Relaxed structures: Sr6Bi3IBr2

Biaxial strain was applied to Sr6Bi3IBr2 in the (001) plane. Positive strain is tensile. Indices refer to the conventional cell of the ordered crystal (C2/m). On the hexagonal axes of the simpler crystal in which Br and I aren't told apart, (001) is of the type {0001}. The atoms and the rest of the lattice relaxed, so that the only stress is the imposed one.

Sr6Bi3IBr2 (C2/m), relaxed in optB88-vdW (CP2K):
{"group": "C2/m", "cell": {"a": 8.495, "b": 14.708, "c": 8.129, "beta": 110.41}, "sites": [["Bi", "2a", 0, 0, 0], ["Bi", "4g", 0, 0.3356, 0], ["Br", "4h", 0, 0.1668, 0.5], ["I", "2d", 0, 0.5, 0.5], ["Sr", "4i", 0.2483, 0.5, 0.2273], ["Sr", "8j", 0.2389, 0.1696, 0.2252]]}

Sr6Bi3IBr2 (C2/m), +1.5% biaxial strain in the (001) plane, relaxed in HSE06 (our DFT code):
{"group": "C2/m", "cell": {"a": 8.59, "b": 14.87, "c": 8.055, "beta": 110.85}, "sites": [["Bi", "2a", 0, 0, 0], ["Bi", "4g", 0, 0.335, 0], ["Br", "4h", 0, 0.1669, 0.5], ["I", "2d", 0, 0.5, 0.5], ["Sr", "4i", 0.2459, 0.5, 0.2223], ["Sr", "8j", 0.2381, 0.1692, 0.2215]]}

Sr6Bi3IBr2 (C2/m), +1.5% biaxial strain in the (001) plane, relaxed in PBEsol (our DFT code):
{"group": "C2/m", "cell": {"a": 8.479, "b": 14.676, "c": 7.822, "beta": 111.21}, "sites": [["Bi", "2a", 0, 0, 0], ["Bi", "4g", 0, 0.3356, 0], ["Br", "4h", 0, 0.1669, 0.5], ["I", "2d", 0, 0.5, 0.5], ["Sr", "4i", 0.2491, 0.5, 0.2295], ["Sr", "8j", 0.2398, 0.1696, 0.2278]]}

Sr6Bi3IBr2 (C2/m), +1.5% biaxial strain in the (001) plane, relaxed in r2SCAN (our DFT code):
{"group": "C2/m", "cell": {"a": 8.584, "b": 14.862, "c": 8.01, "beta": 110.95}, "sites": [["Bi", "2a", 0, 0, 0], ["Bi", "4g", 0, 0.3351, 0], ["Br", "4h", 0, 0.1668, 0.5], ["I", "2d", 0, 0.5, 0.5], ["Sr", "4i", 0.2469, 0.5, 0.2244], ["Sr", "8j", 0.2386, 0.1694, 0.2236]]}

Sr6Bi3IBr2 (C2/m), +1.5% biaxial strain in the (001) plane, relaxed in optB88-vdW (CP2K):
{"group": "C2/m", "cell": {"a": 8.624, "b": 14.929, "c": 8.027, "beta": 111.0}, "sites": [["Bi", "2a", 0, 0, 0], ["Bi", "4g", 0, 0.3353, 0], ["Br", "4h", 0, 0.1667, 0.5], ["I", "2d", 0, 0.5, 0.5], ["Sr", "4i", 0.248, 0.5, 0.2269], ["Sr", "8j", 0.2391, 0.1695, 0.2255]]}

Sr6Bi3IBr2 (C2/m), +3% biaxial strain in the (001) plane, relaxed in HSE06 (our DFT code):
{"group": "C2/m", "cell": {"a": 8.717, "b": 15.09, "c": 7.957, "beta": 111.44}, "sites": [["Bi", "2a", 0, 0, 0], ["Bi", "4g", 0, 0.3348, 0], ["Br", "4h", 0, 0.1669, 0.5], ["I", "2d", 0, 0.5, 0.5], ["Sr", "4i", 0.2457, 0.5, 0.2218], ["Sr", "8j", 0.2382, 0.1692, 0.2218]]}

Sr6Bi3IBr2 (C2/m), +3% biaxial strain in the (001) plane, relaxed in PBEsol (our DFT code):
{"group": "C2/m", "cell": {"a": 8.604, "b": 14.893, "c": 7.697, "beta": 111.89}, "sites": [["Bi", "2a", 0, 0, 0], ["Bi", "4g", 0, 0.3353, 0], ["Br", "4h", 0, 0.1669, 0.5], ["I", "2d", 0, 0.5, 0.5], ["Sr", "4i", 0.249, 0.5, 0.2298], ["Sr", "8j", 0.2402, 0.1696, 0.2289]]}

Sr6Bi3IBr2 (C2/m), +3% biaxial strain in the (001) plane, relaxed in r2SCAN (our DFT code):
{"group": "C2/m", "cell": {"a": 8.711, "b": 15.082, "c": 7.909, "beta": 111.55}, "sites": [["Bi", "2a", 0, 0, 0], ["Bi", "4g", 0, 0.3348, 0], ["Br", "4h", 0, 0.1669, 0.5], ["I", "2d", 0, 0.5, 0.5], ["Sr", "4i", 0.2466, 0.5, 0.2241], ["Sr", "8j", 0.2388, 0.1694, 0.224]]}

Sr6Bi3IBr2 (C2/m), +3% biaxial strain in the (001) plane, relaxed in optB88-vdW (CP2K):
{"group": "C2/m", "cell": {"a": 8.751, "b": 15.149, "c": 7.916, "beta": 111.65}, "sites": [["Bi", "2a", 0, 0, 0], ["Bi", "4g", 0, 0.3351, 0], ["Br", "4h", 0, 0.1665, 0.5], ["I", "2d", 0, 0.5, 0.5], ["Sr", "4i", 0.2481, 0.5, 0.2271], ["Sr", "8j", 0.2393, 0.1695, 0.2261]]}

Sr6Bi3IBr2 (C2/m), +4.5% biaxial strain in the (001) plane, relaxed in HSE06 (our DFT code):
{"group": "C2/m", "cell": {"a": 8.844, "b": 15.309, "c": 7.847, "beta": 112.08}, "sites": [["Bi", "2a", 0, 0, 0], ["Bi", "4g", 0, 0.3346, 0], ["Br", "4h", 0, 0.1673, 0.5], ["I", "2d", 0, 0.5, 0.5], ["Sr", "4i", 0.2455, 0.5, 0.2216], ["Sr", "8j", 0.2384, 0.1693, 0.2224]]}

Sr6Bi3IBr2 (C2/m), +4.5% biaxial strain in the (001) plane, relaxed in PBEsol (our DFT code):
{"group": "C2/m", "cell": {"a": 8.729, "b": 15.11, "c": 7.552, "beta": 112.67}, "sites": [["Bi", "2a", 0, 0, 0], ["Bi", "4g", 0, 0.3351, 0], ["Br", "4h", 0, 0.1668, 0.5], ["I", "2d", 0, 0.5, 0.5], ["Sr", "4i", 0.2493, 0.5, 0.2307], ["Sr", "8j", 0.2407, 0.1696, 0.2306]]}

Sr6Bi3IBr2 (C2/m), +4.5% biaxial strain in the (001) plane, relaxed in r2SCAN (our DFT code):
{"group": "C2/m", "cell": {"a": 8.838, "b": 15.302, "c": 7.795, "beta": 112.21}, "sites": [["Bi", "2a", 0, 0, 0], ["Bi", "4g", 0, 0.3346, 0], ["Br", "4h", 0, 0.167, 0.5], ["I", "2d", 0, 0.5, 0.5], ["Sr", "4i", 0.2466, 0.5, 0.2243], ["Sr", "8j", 0.239, 0.1694, 0.2249]]}

Sr6Bi3IBr2 (C2/m), +4.5% biaxial strain in the (001) plane, relaxed in optB88-vdW (CP2K):
{"group": "C2/m", "cell": {"a": 8.879, "b": 15.37, "c": 7.789, "beta": 112.35}, "sites": [["Bi", "2a", 0, 0, 0], ["Bi", "4g", 0, 0.3348, 0], ["Br", "4h", 0, 0.1664, 0.5], ["I", "2d", 0, 0.5, 0.5], ["Sr", "4i", 0.2483, 0.5, 0.2277], ["Sr", "8j", 0.2397, 0.1694, 0.2272]]}

Sr6Bi3IBr2 (C2/m), +4.5% biaxial strain in the (001) plane, other dimensions held, relaxed in HSE06 (our DFT code):
{"group": "C2/m", "cell": {"a": 8.844, "b": 15.309, "c": 8.191, "beta": 111.14}, "sites": [["Bi", "2a", 0, 0, 0], ["Bi", "4g", 0, 0.3345, 0], ["Br", "4h", 0, 0.1683, 0.5], ["I", "2d", 0, 0.5, 0.5], ["Sr", "4i", 0.2425, 0.5, 0.2149], ["Sr", "8j", 0.2369, 0.1691, 0.2163]]}

Sr6Bi3IBr2 (C2/m), +4.5% biaxial strain in the (001) plane, other dimensions held, relaxed in PBEsol (our DFT code):
{"group": "C2/m", "cell": {"a": 8.729, "b": 15.11, "c": 7.977, "beta": 111.42}, "sites": [["Bi", "2a", 0, 0, 0], ["Bi", "4g", 0, 0.3349, 0], ["Br", "4h", 0, 0.1668, 0.5], ["I", "2d", 0, 0.5, 0.5], ["Sr", "4i", 0.2459, 0.5, 0.2222], ["Sr", "8j", 0.2382, 0.1692, 0.2218]]}

Sr6Bi3IBr2 (C2/m), +4.5% biaxial strain in the (001) plane, other dimensions held, relaxed in r2SCAN (our DFT code):
{"group": "C2/m", "cell": {"a": 8.838, "b": 15.302, "c": 8.149, "beta": 111.22}, "sites": [["Bi", "2a", 0, 0, 0], ["Bi", "4g", 0, 0.3345, 0], ["Br", "4h", 0, 0.1673, 0.5], ["I", "2d", 0, 0.5, 0.5], ["Sr", "4i", 0.2438, 0.5, 0.2175], ["Sr", "8j", 0.2372, 0.1691, 0.2181]]}

Sr6Bi3IBr2 (C2/m), +4.5% biaxial strain in the (001) plane, other dimensions held, relaxed in optB88-vdW (CP2K):
{"group": "C2/m", "cell": {"a": 8.879, "b": 15.37, "c": 8.175, "beta": 111.26}, "sites": [["Bi", "2a", 0, 0, 0], ["Bi", "4g", 0, 0.3347, 0], ["Br", "4h", 0, 0.1665, 0.5], ["I", "2d", 0, 0.5, 0.5], ["Sr", "4i", 0.2454, 0.5, 0.2209], ["Sr", "8j", 0.2378, 0.1691, 0.2207]]}
